Relaxed point defects in Ca3Mg6Si5 (P63/m)

Each is one defect in a periodic cell, named by the atoms that it adds and removes. Nearby atoms may have rearranged, and its site needn't be the most stable one. Unless it was free, the lattice is the bulk crystal's, which may come from another functional.

One interstitial Si atom (Ca18Mg36Si31, charge +2), loosely relaxed in r2SCAN:
85
Lattice="10.9753 6.3366 0 0 12.6732 0 0 0 13.0605" pbc="T T T"
Mg 1.255 5.918 0.712
Mg 8.903 10.728 0.735
Mg 8.394 5.774 0.845
Mg 5.56 4.287 0.936
Si 7.283 8.41 1.003
Si 0.038 8.461 1.013
Mg 4.515 8.968 1.045
Mg 1.806 10.644 1.013
Mg 4.632 12.088 1.049
Mg 8.193 15.286 0.99
Si 3.885 6.383 1.144
Si 3.684 14.777 1.064
Si 0.052 0.07 1.198
Mg 0.757 2.78 1.219
Si 7.236 12.775 1.185
Ca 3.458 4.222 3.259
Si 0.793 4.966 3.286
Ca 5.864 6.883 3.259
Ca 9.226 7.614 3.275
Ca 2.118 7.83 3.271
Si 9.775 10.375 3.316
Si 3.652 10.518 3.266
Ca 6.769 10.524 3.264
Ca 2.195 13.195 3.268
Ca 9.478 13.323 3.258
Ca 5.799 14.314 3.259
Si 7.372 16.919 3.26
Ca 10.398 16.874 3.266
Si 0.049 0.065 5.339
Mg 0.735 2.778 5.311
Si 7.211 12.778 5.346
Si 3.909 6.378 5.393
Si 7.263 8.413 5.526
Si 0.023 8.459 5.52
Mg 4.509 8.969 5.479
Mg 1.802 10.64 5.521
Mg 4.609 12.082 5.468
Si 3.672 14.783 5.456
Mg 8.201 15.28 5.538
Mg 5.574 4.274 5.578
Mg 8.396 5.767 5.684
Mg 1.277 5.907 5.855
Mg 8.887 10.722 5.857
Mg 2.589 13.202 7.444
Mg 6.184 6.827 7.459
Mg 9.144 8.313 7.534
Mg 5.541 14.615 7.478
Mg 2.81 3.637 7.571
Si 0.011 4.195 7.58
Mg 1.848 8.421 7.594
Mg 6.417 10.005 7.6
Si 3.654 10.553 7.566
Mg 10.017 13.247 7.596
Mg 10.148 16.408 7.596
Si 7.326 16.848 7.617
Si 3.54 6.258 7.737
Si 7.39 12.581 7.71
Si 10.938 18.984 7.732
Ca 0.618 2.093 9.8
Ca 5.181 4.656 9.792
Ca 1.458 5.758 9.801
Ca 8.759 5.793 9.795
Ca 4.241 8.439 9.792
Si 7.241 8.407 9.788
Si 0.015 8.468 9.801
Ca 8.862 10.983 9.799
Ca 1.565 11.108 9.795
Ca 5.139 12.091 9.794
Si 3.674 14.7 9.784
Ca 7.933 14.768 9.795
Si 3.557 6.26 11.851
Si 7.36 12.59 11.868
Si 10.936 18.985 11.873
Mg 2.807 3.65 12.029
Mg 1.852 8.41 12.001
Mg 6.423 10.009 11.997
Si 10.961 10.544 12.041
Si 3.642 10.557 12.023
Mg 9.995 13.241 12.014
Mg 10.144 16.395 11.998
Si 7.311 16.857 11.967
Mg 6.203 6.842 12.104
Mg 9.15 8.325 12.061
Mg 2.602 13.198 12.138
Mg 5.532 14.612 12.086

One interstitial Si atom (Ca18Mg36Si31, charge +4), loosely relaxed in r2SCAN:
85
Lattice="10.9753 6.3366 0 0 12.6732 0 0 0 13.0605" pbc="T T T"
Mg 0.827 2.398 0.711
Mg 1.127 5.877 0.709
Mg 8.915 10.751 0.69
Si 3.618 2.101 1.048
Si 0.007 8.427 1.035
Si 7.313 8.455 1.038
Mg 4.49 8.948 1.041
Mg 1.811 10.642 1.032
Mg 4.616 12.111 1.039
Mg 5.438 4.279 1.062
Mg 8.264 5.792 1.068
Mg 8.166 15.275 1.057
Si 3.729 6.354 1.208
Si 7.234 12.758 1.22
Si 10.909 18.919 1.215
Si 10.879 10.588 2.624
Ca 5.838 6.901 3.242
Ca 2.112 7.934 3.244
Ca 6.711 10.563 3.247
Ca 5.707 14.303 3.249
Ca 10.34 16.823 3.236
Ca 2.898 4.181 3.317
Si 7.284 4.224 3.263
Ca 9.452 8.032 3.328
Si 3.635 10.563 3.279
Ca 9.509 13.14 3.316
Ca 2.102 13.215 3.263
Si 0.072 4.056 4.882
Si 3.824 6.356 5.323
Si 7.197 12.816 5.304
Si 10.858 18.787 5.349
Mg 8.207 5.764 5.446
Mg 8.157 15.309 5.448
Mg 5.48 4.25 5.459
Si 0.018 8.474 5.499
Si 7.248 8.454 5.501
Mg 4.488 8.954 5.492
Mg 1.844 10.618 5.495
Mg 4.631 12.094 5.502
Si 3.674 14.726 5.526
Mg 1.327 6.151 5.978
Mg 8.612 10.773 5.966
Mg 1.047 1.978 6.066
Si -0.001 4.197 7.356
Mg 6.193 6.816 7.432
Mg 5.618 14.636 7.45
Mg 10.103 16.542 7.425
Mg 9.048 8.236 7.534
Mg 2.956 3.697 7.581
Si 7.302 4.217 7.559
Si 3.654 10.546 7.609
Mg 9.908 13.383 7.556
Si 0.081 0.064 7.713
Si 3.53 6.341 7.7
Mg 1.779 8.521 7.667
Mg 6.351 9.958 7.673
Si 7.343 12.564 7.705
Mg 2.874 13.164 7.728
Ca 0.655 2.105 9.781
Ca 5.224 4.736 9.82
Ca 8.795 5.748 9.823
Ca 1.471 5.855 9.774
Si 7.254 8.364 9.781
Ca 4.238 8.452 9.836
Ca 8.802 11.024 9.772
Ca 1.537 11.077 9.85
Ca 5.19 12.113 9.847
Si 3.769 14.771 9.815
Ca 7.882 14.825 9.82
Si 10.913 14.893 9.79
Si 0.032 0.077 11.895
Si 3.549 6.312 11.892
Si 10.938 10.566 11.892
Si 7.371 12.592 11.906
Mg 2.858 3.697 11.984
Mg 9.084 8.321 11.995
Mg 1.815 8.427 12.032
Mg 6.414 10.013 12.024
Si 3.644 10.562 12.028
Mg 2.727 13.223 12.015
Mg 9.975 13.311 11.988
Si 7.288 4.225 12.054
Mg 6.219 6.836 12.171
Mg 5.57 14.647 12.17
Mg 10.11 16.52 12.168

One interstitial Si atom (Ca18Mg36Si31, charge -2), relaxed in r2SCAN:
85
Lattice="10.9753 6.3366 0 0 12.6732 0 0 0 13.0605" pbc="T T T"
Mg 0.798 2.507 0.791
Mg 4.451 8.664 0.774
Mg 4.814 12.323 0.794
Si 3.662 2.2 0.955
Mg 5.48 4.291 1.013
Mg 0.922 5.724 0.979
Mg 8.296 5.806 1.017
Si 7.339 8.434 0.998
Mg 9.13 10.624 1.021
Mg 8.173 15.29 1.021
Si 3.568 6.128 1.141
Si 0.017 8.448 1.057
Si 0.011 12.582 1.191
Si 7.449 12.707 1.152
Mg 2.129 10.698 1.36
Si 3.877 9.541 3.231
Si 0.003 4.162 3.265
Ca 3.044 4.178 3.256
Si 7.269 4.238 3.264
Ca 5.692 6.964 3.257
Ca 1.958 7.635 3.264
Ca 9.388 7.951 3.26
Ca 6.63 10.562 3.255
Si 3.986 11.813 3.259
Ca 9.47 13.18 3.261
Ca 1.954 13.604 3.254
Ca 5.722 14.205 3.258
Ca 10.324 16.851 3.261
Mg 2.13 10.707 5.132
Si 0.006 12.595 5.321
Si 3.58 6.168 5.386
Si 7.426 12.701 5.353
Mg 5.485 4.303 5.507
Mg 8.3 5.803 5.505
Si 7.323 8.443 5.512
Mg 9.127 10.635 5.51
Si 10.973 14.788 5.458
Mg 8.167 15.279 5.501
Si 3.646 2.223 5.556
Mg 0.934 5.731 5.56
Mg 0.792 2.531 5.695
Mg 4.471 8.694 5.708
Mg 4.801 12.322 5.715
Mg 10.198 16.54 7.414
Mg 2.838 3.925 7.478
Mg 1.812 8.476 7.495
Mg 6.466 10.124 7.539
Si 3.665 10.612 7.528
Mg 2.683 13.301 7.545
Mg 9.9 13.271 7.46
Si 7.333 4.259 7.573
Mg 6.349 6.905 7.572
Mg 9.141 8.393 7.581
Si 10.932 10.615 7.611
Mg 5.469 14.782 7.596
Si 0.041 0.104 7.717
Si 7.278 12.718 7.747
Si 3.667 6.471 7.754
Ca 0.66 2.223 9.79
Si 3.668 2.201 9.788
Ca 5.171 4.782 9.787
Ca 8.874 5.793 9.782
Ca 1.465 5.908 9.791
Si 7.335 8.467 9.777
Si 0.012 8.574 9.788
Ca 4.256 8.567 9.783
Ca 1.545 11.131 9.786
Ca 8.828 11.12 9.783
Ca 5.106 12.207 9.784
Ca 7.984 14.856 9.788
Si 3.674 6.506 11.831
Si 7.253 12.712 11.824
Si 0.037 0.112 11.86
Si 7.326 4.267 12.006
Mg 6.364 6.91 11.984
Mg 9.139 8.394 11.983
Mg 6.455 10.122 12.038
Si 10.913 10.623 11.968
Mg 2.696 13.294 12.021
Mg 5.459 14.781 11.969
Mg 2.85 3.95 12.142
Mg 1.802 8.493 12.061
Si 3.645 10.634 12.05
Mg 9.874 13.26 12.152
Mg 10.198 16.541 12.163

One interstitial Si atom (Ca18Mg36Si31, charge +1, atomic moments summing to 0.3 μB), relaxed in r2SCAN:
85
Lattice="10.9753 6.3366 0 0 12.6732 0 0 0 13.0605" pbc="T T T"
Mg 1.249 5.915 0.724
Mg 8.907 10.726 0.744
Mg 5.558 4.281 0.942
Mg 8.39 5.764 0.852
Si 7.284 8.408 1.001
Si 0.036 8.463 1.012
Mg 4.521 8.975 1.05
Mg 1.807 10.639 1.017
Mg 4.646 12.102 1.044
Mg 8.2 15.281 1.008
Si 3.887 6.386 1.144
Si 3.679 14.775 1.055
Si 0.05 0.055 1.194
Mg 0.752 2.777 1.245
Si 7.252 12.775 1.189
Ca 3.461 4.206 3.257
Si 7.361 4.252 3.265
Si 0.815 4.974 3.278
Ca 5.863 6.889 3.262
Ca 9.234 7.592 3.268
Ca 2.104 7.829 3.272
Si 9.804 10.318 3.296
Si 3.661 10.524 3.269
Ca 6.801 10.538 3.273
Ca 2.198 13.192 3.265
Ca 9.508 13.238 3.274
Ca 5.809 14.305 3.27
Ca 10.392 16.859 3.268
Si 0.048 0.06 5.337
Mg 0.743 2.779 5.285
Si 3.902 6.381 5.389
Si 7.219 12.787 5.357
Si 3.654 2.116 5.462
Si 7.266 8.418 5.527
Si 0.021 8.47 5.53
Mg 4.514 8.976 5.478
Mg 1.802 10.641 5.523
Mg 4.623 12.102 5.477
Mg 8.2 15.278 5.526
Mg 5.567 4.271 5.576
Mg 8.392 5.763 5.678
Mg 1.262 5.915 5.833
Mg 8.889 10.743 5.825
Mg 2.59 13.211 7.45
Mg 6.183 6.829 7.455
Mg 9.147 8.326 7.526
Mg 5.541 14.605 7.472
Mg 2.796 3.645 7.563
Si 0.005 4.203 7.568
Mg 1.844 8.42 7.592
Mg 6.426 10.016 7.604
Si 3.655 10.557 7.568
Mg 9.999 13.243 7.589
Mg 10.148 16.411 7.59
Si 7.323 16.85 7.614
Si 3.543 6.263 7.737
Si 10.936 6.314 7.729
Si 7.37 12.589 7.738
Ca 0.615 2.091 9.797
Ca 5.176 4.657 9.789
Ca 1.46 5.758 9.797
Ca 8.763 5.794 9.793
Ca 4.242 8.438 9.791
Si 7.244 8.405 9.79
Si 0.013 8.466 9.801
Ca 8.853 10.992 9.798
Ca 1.559 11.106 9.795
Ca 5.131 12.116 9.795
Si 3.655 14.726 9.783
Ca 7.927 14.762 9.796
Si 3.556 6.259 11.85
Si 10.936 6.315 11.864
Si 7.35 12.594 11.868
Mg 2.796 3.648 12.033
Mg 1.85 8.408 12.004
Mg 6.427 10.009 11.992
Si 10.959 10.545 12.041
Si 3.644 10.559 12.024
Mg 9.988 13.239 12.021
Mg 10.147 16.404 12.006
Si 7.311 16.853 11.972
Mg 6.2 6.839 12.108
Mg 9.151 8.326 12.061
Mg 2.601 13.207 12.133
Mg 5.529 14.613 12.091

One interstitial Si atom (Ca18Mg36Si31, charge +3, atomic moments summing to 0.3 μB), relaxed in r2SCAN:
85
Lattice="10.9753 6.3366 0 0 12.6732 0 0 0 13.0605" pbc="T T T"
Mg 0.836 2.406 0.731
Mg 1.128 5.874 0.712
Mg 8.925 10.763 0.712
Si 3.617 2.102 1.045
Si 0.003 8.426 1.034
Si 7.313 8.458 1.036
Mg 4.487 8.946 1.039
Mg 1.806 10.638 1.033
Mg 4.617 12.118 1.034
Mg 5.429 4.276 1.065
Mg 8.269 5.79 1.065
Mg 8.161 15.264 1.059
Si 3.727 6.353 1.214
Si 7.23 12.754 1.22
Si 10.914 18.926 1.216
Si 10.897 10.575 2.602
Ca 5.842 6.898 3.239
Ca 2.108 7.922 3.246
Ca 6.707 10.568 3.239
Ca 5.697 14.304 3.247
Ca 10.338 16.814 3.238
Ca 2.855 4.169 3.336
Si 7.285 4.217 3.264
Ca 9.465 8.043 3.326
Si 3.632 10.561 3.279
Ca 9.525 13.096 3.316
Ca 2.103 13.214 3.266
Si 0.124 4.078 4.885
Si 3.836 6.365 5.319
Si 7.201 12.804 5.296
Si 10.864 18.795 5.334
Mg 8.217 5.762 5.444
Mg 8.157 15.299 5.446
Mg 5.476 4.249 5.458
Si 0.017 8.468 5.51
Si 7.258 8.459 5.501
Mg 4.492 8.958 5.488
Mg 1.835 10.616 5.497
Mg 4.634 12.098 5.51
Si 3.678 14.725 5.533
Mg 8.647 10.767 5.934
Mg 1.345 6.153 5.995
Mg 1.039 1.993 6.053
Si 0.001 4.199 7.384
Mg 6.194 6.819 7.426
Mg 10.103 16.545 7.422
Mg 9.05 8.248 7.548
Mg 5.611 14.64 7.457
Mg 2.932 3.691 7.598
Si 7.302 4.219 7.554
Si 3.652 10.546 7.608
Mg 9.914 13.363 7.56
Si 0.072 0.063 7.712
Si 3.536 6.336 7.701
Mg 1.775 8.522 7.675
Mg 6.36 9.968 7.668
Si 7.337 12.573 7.703
Mg 2.86 13.17 7.722
Ca 0.655 2.113 9.773
Ca 5.228 4.738 9.821
Ca 8.792 5.745 9.824
Ca 1.46 5.846 9.771
Si 7.249 8.371 9.782
Ca 4.24 8.453 9.837
Ca 8.807 11.023 9.769
Ca 1.527 11.078 9.848
Ca 5.182 12.119 9.842
Si 3.759 14.779 9.817
Ca 7.884 14.829 9.818
Si 10.915 14.884 9.797
Si 0.02 0.078 11.889
Si 3.551 6.312 11.89
Si 10.943 10.561 11.895
Si 7.359 12.603 11.892
Mg 2.849 3.698 11.979
Mg 9.088 8.331 11.994
Mg 1.807 8.419 12.028
Mg 6.416 10.023 12.026
Si 3.637 10.562 12.028
Mg 2.715 13.223 12.018
Mg 9.974 13.303 11.983
Si 7.286 4.227 12.059
Mg 6.216 6.84 12.17
Mg 5.565 14.644 12.161
Mg 10.109 16.519 12.167

One interstitial Si atom (Ca18Mg36Si31, charge -1, atomic moments summing to 0.3 μB), relaxed in r2SCAN:
85
Lattice="10.9753 6.3366 0 0 12.6732 0 0 0 13.0605" pbc="T T T"
Mg 0.794 2.51 0.793
Mg 4.465 8.672 0.756
Mg 4.829 12.321 0.757
Si 3.662 2.199 0.969
Mg 5.494 4.296 1.027
Mg 0.92 5.728 0.967
Mg 8.297 5.81 1.017
Si 7.333 8.44 1.001
Mg 9.129 10.627 1.018
Mg 8.172 15.297 1.029
Si 3.578 6.142 1.136
Si 0.011 8.448 1.059
Si 0.009 12.584 1.189
Si 7.452 12.713 1.158
Mg 2.101 10.693 1.345
Si 3.869 9.542 3.248
Si 4.001 11.794 3.241
Si 0.006 4.167 3.264
Ca 3.044 4.18 3.254
Si 7.27 4.244 3.263
Ca 5.701 6.969 3.262
Ca 1.934 7.623 3.255
Ca 9.397 7.952 3.26
Ca 6.642 10.56 3.271
Ca 9.473 13.182 3.263
Ca 1.939 13.601 3.253
Ca 5.73 14.209 3.261
Ca 10.319 16.853 3.258
Mg 2.08 10.677 5.18
Si 0.01 12.598 5.322
Si 3.583 6.167 5.377
Si 7.444 12.705 5.354
Si 3.649 2.211 5.543
Mg 5.494 4.303 5.496
Mg 8.305 5.807 5.507
Si 7.33 8.443 5.515
Si 0.005 8.46 5.458
Mg 9.135 10.633 5.509
Mg 8.166 15.284 5.495
Mg 0.932 5.734 5.563
Mg 0.791 2.531 5.694
Mg 4.491 8.686 5.742
Mg 4.83 12.314 5.73
Mg 10.19 16.537 7.42
Mg 2.837 3.916 7.479
Mg 1.8 8.47 7.511
Mg 6.477 10.123 7.547
Si 3.659 10.613 7.529
Mg 2.673 13.297 7.536
Mg 9.893 13.272 7.455
Si 7.332 4.26 7.571
Mg 6.361 6.905 7.578
Mg 9.143 8.394 7.583
Si 10.936 10.614 7.611
Mg 5.472 14.793 7.594
Si 0.036 0.098 7.717
Si 3.671 6.477 7.744
Si 7.264 12.722 7.745
Ca 0.654 2.218 9.788
Si 3.667 2.216 9.786
Ca 5.185 4.792 9.784
Ca 8.873 5.794 9.783
Ca 1.462 5.903 9.788
Si 7.339 8.471 9.779
Si 0 8.567 9.791
Ca 4.256 8.568 9.782
Ca 1.538 11.124 9.785
Ca 8.827 11.126 9.783
Ca 5.105 12.204 9.785
Ca 7.978 14.858 9.787
Si 3.672 6.501 11.831
Si 7.245 12.711 11.832
Si 0.033 0.11 11.859
Si 7.325 4.267 12.008
Mg 6.367 6.907 11.986
Mg 9.139 8.395 11.983
Mg 6.462 10.115 12.027
Si 3.637 10.63 12.048
Si 10.915 10.623 11.965
Mg 2.685 13.298 12.023
Mg 5.469 14.793 11.971
Mg 2.843 3.936 12.123
Mg 1.794 8.485 12.057
Mg 9.88 13.268 12.136
Mg 10.189 16.544 12.165

Ca in place of one Si atom (Ca19Mg36Si29, charge +2), relaxed in r2SCAN:
84
Lattice="10.9753 6.3366 0 0 12.6732 0 0 0 13.0605" pbc="T T T"
Mg 1.262 5.946 0.576
Mg 0.891 2.343 0.747
Mg 8.873 10.784 0.651
Mg 8.155 15.304 0.925
Mg 5.494 4.27 0.968
Mg 8.277 5.753 1.007
Si 0.023 8.437 1.033
Si 7.319 8.432 1.046
Mg 4.618 12.104 1.043
Si 3.685 14.755 1.001
Mg 4.514 8.95 1.067
Mg 1.838 10.619 1.059
Si 3.811 6.343 1.207
Si 7.215 12.796 1.189
Si 10.918 18.867 1.175
Ca 3.225 4.123 3.265
Ca 5.875 6.853 3.263
Ca 9.423 7.847 3.272
Ca 2.098 7.853 3.258
Si 3.644 10.556 3.265
Ca 6.811 10.568 3.253
Ca 10.943 10.789 3.263
Ca 2.076 13.297 3.275
Ca 9.252 13.548 3.257
Ca 5.723 14.283 3.261
Si 7.324 16.845 3.268
Ca 10.367 16.871 3.268
Si 3.811 6.341 5.323
Si 7.234 12.779 5.33
Mg 4.514 8.95 5.448
Si 10.92 18.842 5.369
Mg 8.283 5.75 5.528
Si 0.014 8.424 5.492
Si 7.311 8.439 5.484
Mg 1.846 10.6 5.464
Mg 4.634 12.1 5.494
Si 3.685 14.749 5.518
Mg 5.497 4.263 5.562
Mg 8.153 15.295 5.599
Mg 0.869 2.364 5.745
Mg 8.874 10.757 5.869
Mg 1.27 5.944 5.961
Mg 10.168 16.552 7.439
Mg 6.214 6.845 7.455
Mg 5.563 14.62 7.496
Mg 2.87 3.672 7.604
Mg 9.11 8.324 7.574
Mg 1.824 8.44 7.602
Mg 6.411 10.009 7.595
Si 3.656 10.54 7.563
Si 10.954 10.559 7.583
Mg 2.725 13.204 7.578
Mg 9.991 13.292 7.592
Si 7.318 16.896 7.601
Si 0.038 0.089 7.746
Si 3.569 6.288 7.718
Si 7.374 12.588 7.704
Ca 0.664 2.139 9.798
Ca 5.213 4.714 9.797
Ca 1.461 5.818 9.8
Ca 8.817 5.79 9.79
Si 7.247 8.396 9.797
Si 0.001 8.519 9.79
Ca 4.246 8.451 9.796
Ca 8.855 11.01 9.787
Ca 1.545 11.09 9.792
Ca 5.172 12.104 9.788
Si 3.744 14.75 9.785
Ca 7.949 14.819 9.784
Si 0.052 0.087 11.859
Si 3.572 6.299 11.877
Si 7.383 12.59 11.868
Mg 2.861 3.677 11.974
Si 0.005 4.203 12
Si 7.317 4.235 11.989
Mg 9.113 8.32 12.016
Mg 1.824 8.444 11.981
Mg 6.414 10.007 11.992
Si 3.65 10.552 12.022
Mg 2.745 13.207 11.993
Mg 10 13.307 11.979
Mg 6.22 6.847 12.13
Mg 5.577 14.618 12.092
Mg 10.167 16.543 12.134

Ca in place of one Si atom (Ca19Mg36Si29, charge +4), relaxed in r2SCAN:
84
Lattice="10.9753 6.3366 0 0 12.6732 0 0 0 13.0605" pbc="T T T"
Mg 0.872 2.299 0.607
Mg 1.239 5.929 0.625
Mg 8.869 10.776 0.588
Mg 5.503 4.294 0.943
Mg 8.293 5.754 0.933
Mg 8.161 15.292 0.94
Si 0.03 8.448 1.033
Si 7.328 8.443 1.036
Mg 4.643 12.103 1.042
Si 3.663 14.771 1.014
Mg 4.513 8.964 1.06
Mg 1.853 10.625 1.054
Si 3.804 6.362 1.187
Si 7.255 12.773 1.218
Si 10.937 18.884 1.198
Ca 3.317 4.21 3.256
Ca 5.855 6.881 3.263
Ca 9.275 7.633 3.263
Ca 2.1 7.857 3.26
Ca 10.901 10.546 3.291
Si 3.658 10.552 3.264
Ca 6.779 10.563 3.264
Ca 2.117 13.254 3.264
Ca 9.327 13.495 3.271
Ca 5.741 14.313 3.266
Ca 10.37 16.832 3.259
Si 7.332 16.895 3.266
Si 3.803 6.364 5.326
Si 7.24 12.779 5.316
Si 10.93 18.879 5.331
Si 0.022 8.447 5.499
Si 7.316 8.454 5.486
Mg 4.511 8.962 5.456
Mg 1.857 10.62 5.47
Mg 4.636 12.102 5.48
Si 3.651 14.776 5.499
Mg 5.502 4.294 5.58
Mg 8.29 5.757 5.593
Mg 8.157 15.295 5.586
Mg 0.862 2.287 5.946
Mg 1.25 5.94 5.921
Mg 8.853 10.774 5.927
Mg 6.222 6.87 7.484
Mg 5.555 14.636 7.499
Mg 10.165 16.503 7.502
Mg 2.88 3.694 7.616
Mg 9.086 8.333 7.603
Mg 1.838 8.454 7.587
Mg 6.401 10.028 7.592
Si 3.664 10.553 7.565
Si 10.951 10.574 7.601
Mg 2.754 13.189 7.593
Mg 9.987 13.306 7.595
Si 7.319 16.895 7.609
Si 0.034 0.083 7.71
Si 3.568 6.308 7.709
Si 7.373 12.605 7.696
Ca 0.655 2.132 9.793
Ca 5.209 4.724 9.793
Ca 1.471 5.832 9.797
Ca 8.806 5.79 9.79
Si 7.243 8.404 9.794
Ca 4.244 8.46 9.792
Ca 8.84 11.031 9.788
Ca 1.567 11.091 9.795
Ca 5.18 12.101 9.791
Si 3.752 14.744 9.781
Ca 7.937 14.815 9.786
Si 10.971 14.888 9.793
Si 0.038 0.079 11.881
Si 3.574 6.312 11.868
Si 7.369 12.605 11.894
Mg 2.87 3.697 11.968
Si 0.006 4.221 11.973
Si 7.31 4.224 11.974
Mg 9.091 8.324 11.98
Mg 1.843 8.445 12.001
Mg 6.403 10.02 11.991
Si 3.656 10.561 12.021
Mg 2.758 13.19 11.993
Mg 9.991 13.316 11.989
Mg 6.227 6.865 12.091
Mg 5.552 14.643 12.066
Mg 10.17 16.499 12.087

Ca in place of one Si atom (Ca19Mg36Si29, charge -2), loosely relaxed in r2SCAN:
84
Lattice="10.9753 6.3366 0 0 12.6732 0 0 0 13.0605" pbc="T T T"
Si 3.591 2.078 1.038
Mg 5.358 4.28 0.971
Mg 1.02 5.893 0.971
Ca 10.935 6.319 0.969
Si 7.397 8.4 1.037
Si 0.018 8.535 1.04
Mg 4.59 8.868 0.974
Mg 9.151 10.645 0.983
Mg 4.629 12.112 0.981
Mg 8.151 15.29 0.976
Mg 0.871 2.899 1.183
Mg 7.988 5.625 1.226
Si 3.66 6.361 1.235
Mg 2.068 10.461 1.213
Si 7.305 12.685 1.186
Ca 3.064 4.232 3.319
Si 0.022 4.371 3.347
Ca 5.784 6.891 3.322
Ca 2.112 7.938 3.321
Ca 9.415 8.101 3.321
Ca 6.718 10.546 3.252
Ca 2.268 13.178 3.32
Ca 9.464 13.235 3.251
Ca 5.74 14.263 3.255
Ca 10.229 16.792 3.322
Si 7.118 4.169 3.367
Si 3.766 10.469 3.359
Si 10.941 6.355 5.148
Si 7.293 12.695 5.329
Si 3.627 6.353 5.397
Mg 0.831 2.562 5.539
Mg 0.964 5.822 5.524
Mg 8.319 5.788 5.503
Si 7.326 8.464 5.501
Mg 4.529 8.924 5.536
Mg 4.68 12.086 5.543
Si 3.646 14.773 5.51
Si 10.95 14.8 5.504
Mg 8.098 15.263 5.514
Mg 5.424 4.292 5.551
Mg 1.766 10.688 5.552
Mg 9.126 10.721 5.557
Mg 2.826 3.774 7.533
Mg 6.304 6.893 7.528
Mg 1.876 8.326 7.502
Mg 9.185 8.363 7.492
Mg 2.658 13.23 7.527
Mg 5.506 14.675 7.54
Mg 10.118 16.431 7.524
Si 7.294 4.213 7.564
Si 0.007 4.265 7.569
Mg 6.501 10.08 7.574
Si 3.69 10.54 7.578
Si 0.01 12.67 7.602
Mg 9.979 13.263 7.564
Si 7.336 12.662 7.735
Si 3.688 6.328 7.791
Ca 0.649 2.168 9.666
Ca 8.772 5.812 9.674
Ca 1.562 11.003 9.672
Ca 5.177 4.691 9.813
Ca 1.498 5.838 9.814
Ca 4.317 8.454 9.816
Si 7.352 8.467 9.778
Ca 8.887 11.075 9.81
Ca 5.151 12.128 9.814
Si 3.653 14.774 9.767
Ca 7.919 14.817 9.815
Si 10.965 14.807 9.77
Si 0.004 12.67 11.334
Si 3.667 6.336 11.898
Si 7.322 12.671 11.862
Mg 2.79 3.73 12.037
Si 7.24 4.197 11.996
Si 0.011 4.309 12.004
Mg 6.355 6.876 12.047
Mg 9.27 8.371 12.005
Mg 6.521 10.07 12.042
Si 3.692 10.532 12.001
Mg 2.595 13.142 12.022
Mg 9.981 13.301 12.035
Mg 10.072 16.51 12.014
Mg 1.855 8.39 12.051
Mg 5.463 14.661 12.053

Ca in place of one Si atom (Ca19Mg36Si29, charge +3, atomic moments summing to 0.2 μB), relaxed in r2SCAN:
84
Lattice="10.9753 6.3366 0 0 12.6732 0 0 0 13.0605" pbc="T T T"
Mg 1.237 5.936 0.618
Mg 8.873 10.772 0.622
Mg 0.881 2.314 0.659
Mg 8.16 15.298 0.937
Mg 5.497 4.283 0.958
Mg 8.285 5.756 0.962
Si 7.316 8.434 1.036
Si 0.026 8.451 1.032
Mg 4.638 12.108 1.042
Si 3.677 14.763 1.003
Mg 4.513 8.959 1.064
Mg 1.848 10.628 1.057
Si 3.802 6.352 1.192
Si 7.246 12.78 1.207
Si 10.929 18.881 1.186
Ca 3.257 4.164 3.261
Ca 5.861 6.869 3.262
Ca 9.329 7.729 3.267
Ca 2.099 7.853 3.259
Si 3.654 10.556 3.265
Ca 6.805 10.562 3.258
Ca 10.909 10.638 3.284
Ca 2.097 13.293 3.27
Ca 9.304 13.514 3.263
Ca 5.736 14.301 3.262
Si 7.331 16.877 3.267
Ca 10.372 16.854 3.262
Si 3.804 6.352 5.327
Si 7.244 12.779 5.319
Si 10.928 18.866 5.348
Si 0.018 8.444 5.499
Si 7.309 8.445 5.49
Mg 4.511 8.957 5.452
Mg 1.853 10.616 5.467
Mg 4.64 12.104 5.485
Si 3.675 14.76 5.513
Mg 5.499 4.28 5.568
Mg 8.288 5.756 5.568
Mg 8.158 15.297 5.587
Mg 0.872 2.31 5.865
Mg 1.252 5.944 5.929
Mg 8.857 10.763 5.906
Mg 6.214 6.858 7.472
Mg 5.561 14.63 7.498
Mg 10.167 16.522 7.483
Mg 2.879 3.687 7.609
Mg 9.096 8.327 7.592
Mg 1.834 8.447 7.592
Mg 6.403 10.018 7.595
Si 3.662 10.548 7.562
Si 10.954 10.565 7.588
Mg 2.746 13.195 7.59
Mg 9.987 13.3 7.592
Si 7.318 16.895 7.602
Si 0.038 0.083 7.728
Si 3.567 6.301 7.715
Si 7.373 12.597 7.699
Ca 0.661 2.137 9.794
Ca 5.214 4.719 9.795
Ca 1.464 5.825 9.797
Ca 8.806 5.786 9.79
Si 7.246 8.401 9.795
Ca 4.244 8.458 9.795
Ca 8.847 11.022 9.787
Ca 1.562 11.089 9.793
Ca 5.177 12.102 9.79
Si 3.75 14.749 9.782
Ca 7.94 14.82 9.787
Si 10.972 14.873 9.792
Si 0.045 0.082 11.867
Si 3.57 6.306 11.868
Si 7.376 12.599 11.882
Mg 2.865 3.691 11.97
Si 0.005 4.216 11.984
Si 7.312 4.229 11.984
Mg 9.099 8.322 11.993
Mg 1.837 8.443 11.997
Mg 6.409 10.014 11.991
Si 3.655 10.558 12.023
Mg 2.755 13.198 11.989
Mg 9.994 13.311 11.987
Mg 6.218 6.856 12.109
Mg 5.565 14.633 12.075
Mg 10.169 16.518 12.102
